Relaxed structures: AgAl with Ni on 2 of 10 Ag sites and Pb on 1 of 10 Al sites

The cell and atoms relaxed within their starting symmetry. The learned potential PET-MAD chose the sites of any additives.

The crystal (Ag8Al9Ni2Pb), relaxed in r2SCAN:
20
Lattice="6.151 1.2082 -0.454 4.7568 7.431 0.865 1.908 4.5392 9.0448" pbc="T T T"
Al 1.213 1.756 1.315
Al 8.066 5.813 1.313
Al 4.703 3.835 1.353
Al 5.249 6.521 1.758
Al 8.736 8.522 1.909
Ag 3.07 2.53 3.108
Ni 7.124 7.236 3.091
Ag 6.484 4.549 3.202
Ag 10.758 9.211 3.744
Ag 3.738 5.314 3.791
Ag 8.408 7.782 5.519
Ag 2.331 3.629 5.571
Ag 6.063 6.121 5.588
Ag 9.848 10.426 6.107
Ni 6.244 8.575 6.9
Pb 4.14 4.884 7.561
Al 7.27 6.71 7.966
Al 8.207 9.27 8.127
Al 11.764 11.442 8.145
Al 4.74 7.655 8.503
